Relaxed surfaces of NC3Cr4 (Pmm2)

Miller indices refer to the conventional cell with roughly a = 2.7 Å, b = 2.6 Å, c = 9.3 Å. A slab's termination, or an adsorbate's site, needn't be the most stable one. Unless it was free, the lattice is the bulk crystal's, which may come from another functional.

A (001) slab (6 C, 8 Cr and 2 N atoms), relaxed in r2SCAN with the first 8 atoms held:
16
Lattice="2.5869 0 0 0 2.6886 0 0 0 31.3616" pbc="T T F"
C 0 0 11.779
Cr 1.293 1.344 12.565
C 0 1.344 14.115
Cr 1.293 0 14.91
N 0 0 16.452
Cr 1.293 1.344 17.214
C 0 1.344 18.771
Cr 1.293 0 19.538
N 0 0 7.26
Cr 1.293 1.344 7.893
C 0 1.344 9.469
Cr 1.293 0 10.219
C 0 0 21.09
Cr 1.293 1.344 21.869
C 0 1.344 23.47
Cr 1.293 0 24.112

A (102) slab (15 C, 20 Cr and 5 N atoms), relaxed in r2SCAN with the first 16 atoms held:
40
Lattice="2.5869 0 0 0 10.753 0 0 0 24.3783" pbc="T T F"
C 0 1.345 10.249
C 0 4.04 10.245
C 0 6.721 10.249
N 0 9.402 10.253
Cr 1.293 1.329 11.81
Cr 1.293 4.032 11.802
Cr 1.293 6.729 11.797
Cr 1.293 9.414 11.799
C 0 2.69 12.577
C 0 5.384 12.573
C 0 8.065 12.577
N 0 10.746 12.582
Cr 1.293 0.005 14.127
Cr 1.293 2.673 14.139
Cr 1.293 5.376 14.13
Cr 1.293 8.074 14.125
Cr 1.293 1.333 7.247
Cr 1.293 4.041 7.227
Cr 1.293 6.724 7.273
Cr 1.293 9.414 7.275
N 0 8.066 7.847
C 0 0.005 7.882
C 0 2.694 7.869
C 0 5.372 7.874
Cr 1.293 2.687 9.472
Cr 1.293 5.381 9.472
Cr 1.293 8.073 9.477
Cr 1.293 10.741 9.492
N 0 1.334 14.88
C 0 4.03 14.878
C 0 6.726 14.88
C 0 9.415 14.895
Cr 1.293 1.362 16.462
Cr 1.293 3.973 16.477
Cr 1.293 6.705 16.481
Cr 1.293 9.429 16.485
C 0 5.343 17.015
C 0 8.069 17.029
C 0 0.026 17.085
N 0 2.669 17.137

A (100) slab (12 C, 16 Cr and 4 N atoms), relaxed in r2SCAN with the first 16 atoms held:
32
Lattice="2.5869 0 0 0 9.312 0 0 0 23.69" pbc="T T F"
C 0 2.329 9.829
Cr 1.293 3.879 9.829
C 0 6.985 9.829
Cr 1.293 8.542 9.829
Cr 1.293 1.534 11.173
C 0 4.665 11.173
Cr 1.293 6.218 11.173
N 0 9.304 11.173
C 0 2.329 12.517
Cr 1.293 3.879 12.517
C 0 6.985 12.517
Cr 1.293 8.542 12.517
Cr 1.293 1.534 13.861
C 0 4.665 13.861
Cr 1.293 6.218 13.861
N 0 9.304 13.861
Cr 1.293 3.771 7.245
C 0 7.093 7.241
C 0 2.415 7.258
Cr 1.293 8.448 7.266
N 0 0.011 8.48
Cr 1.293 1.535 8.478
C 0 4.666 8.466
Cr 1.293 6.202 8.466
C 0 2.336 15.218
Cr 1.293 3.871 15.226
C 0 7.001 15.225
Cr 1.293 8.536 15.21
Cr 1.293 1.423 16.418
C 0 4.774 16.431
N 0 0.087 16.464
Cr 1.293 6.12 16.458

A (112) slab (18 C, 24 Cr and 6 N atoms), relaxed in r2SCAN with the first 16 atoms held:
48
Lattice="3.731 0 0 -0.1438 10.0306 0 0 0 23.231" pbc="T T F"
C 0.969 1.814 10.604
C 0 4.314 10.601
C 2.762 6.829 10.604
N 1.794 9.345 10.607
Cr 0.072 0.022 10.891
Cr 2.834 2.526 10.889
Cr 1.865 5.044 10.893
Cr 0.897 7.567 10.899
C 2.906 1.121 12.335
C 1.937 3.622 12.332
C 0.969 6.136 12.334
N 0 8.652 12.338
Cr 1.041 1.833 12.62
Cr 0.072 4.351 12.624
Cr 2.834 6.874 12.63
Cr 1.865 9.36 12.621
N 1.719 0.674 7.245
C 0.763 3.125 7.158
C 3.499 5.679 7.164
C 2.566 8.218 7.18
Cr 2.743 3.915 7.421
Cr 1.757 6.46 7.43
Cr 3.695 1.41 7.49
Cr 0.796 8.972 7.494
C 2.768 2.519 8.882
C 1.81 5.017 8.87
C 0.843 7.519 8.881
N 3.576 10.026 8.908
Cr 0.902 3.227 9.135
Cr -0.067 5.734 9.139
Cr 1.864 0.718 9.154
Cr 2.697 8.251 9.154
C 1.116 0.431 14.085
C 0.136 2.932 14.089
C 2.899 5.441 14.069
N 1.943 7.955 14.053
Cr 0.066 8.659 14.343
Cr 2.974 1.136 14.366
Cr 1.995 3.659 14.37
Cr 1.022 6.18 14.353
N 0.144 7.277 15.789
C 2.029 2.219 15.869
C 1.088 4.756 15.863
Cr 2.012 7.964 15.949
C 2.9 9.742 15.852
Cr 1.197 0.429 16.002
Cr 0.199 2.971 16.004
Cr 2.967 5.52 15.979
